Relaxed crystal structures

Th2RhIrP2 (Imm2), relaxed in r2SCAN:
{"group": "Imm2", "cell": {"a": 4.074, "b": 4.073, "c": 14.436}, "sites": [["Th", "2a", 0, 0, 0], ["Th", "2b", 0, 0.5, 0.2509], ["Rh", "2a", 0, 0, 0.5866], ["Ir", "2b", 0, 0.5, 0.837], ["P", "2a", 0, 0, 0.4203], ["P", "2b", 0, 0.5, 0.6702]]}

ThCoP (I41md), relaxed in PBE:
{"group": "I4_1md", "cell": {"a": 3.992, "c": 13.645}, "sites": [["Th", "4a", 0, 0, 0], ["Co", "4a", 0, 0, 0.5907], ["P", "4a", 0, 0, 0.4206]]}
